Relaxed crystal structures

AgRhTe4 (P21/c), relaxed in r2SCAN+rVV10:
{"group": "P2_1/c", "cell": {"a": 6.81, "b": 6.644, "c": 6.661, "beta": 91.42}, "sites": [["Ag", "2a", 0, 0, 0], ["Rh", "2d", 0.5, 0, 0.5], ["Te", "4e", 0.3934, 0.364, 0.3625], ["Te", "4e", 0.8629, 0.1092, 0.6126]]}

AgPbBiTe3 (P3m1), relaxed in r2SCAN+rVV10:
{"group": "P3m1", "cell": {"a": 4.437, "c": 10.853}, "sites": [["Ag", "1a", 0, 0, 0], ["Te", "1b", "1/3", "2/3", 0.1434], ["Pb", "1c", "2/3", "1/3", 0.3093], ["Te", "1a", 0, 0, 0.5093], ["Bi", "1b", "1/3", "2/3", 0.6785], ["Te", "1c", "2/3", "1/3", 0.8472]]}

CeAg3Te3 (R-3), relaxed in r2SCAN+rVV10:
{"group": "R-3", "cell": {"a": 7.859, "c": 22.167}, "sites": [["Ag", "18f", 0.0026, 0.3617, 0.1277], ["Ce", "6c", 0, 0, 0.3337], ["Te", "18f", 0.0017, 0.3162, 0.923]]}

Ce2Ag5CdTe6 (P1), relaxed in r2SCAN+rVV10:
{"group": "P1", "cell": {"a": 8.742, "b": 8.755, "c": 8.81, "alpha": 52.91, "beta": 53.6, "gamma": 53.83}, "sites": [["Ce", "1a", 0.3337, 0.3337, 0.3337], ["Ce", "1a", 0.6509, 0.6478, 0.7038], ["Cd", "1a", 0.1164, 0.4657, 0.7883], ["Ag", "1a", 0.7763, 0.1119, 0.5222], ["Ag", "1a", 0.4827, 0.7705, 0.1513], ["Ag", "1a", 0.856, 0.5049, 0.2825], ["Ag", "1a", 0.223, 0.8874, 0.5133], ["Ag", "1a", 0.52, 0.2075, 0.8967], ["Te", "1a", 0.9268, 0.2211, 0.6444], ["Te", "1a", 0.6082, 0.9145, 0.2634], ["Te", "1a", 0.2291, 0.5863, 0.9344], ["Te", "1a", 0.0691, 0.7599, 0.4081], ["Te", "1a", 0.3953, 0.0666, 0.7765], ["Te", "1a", 0.7529, 0.3911, 0.115]]}
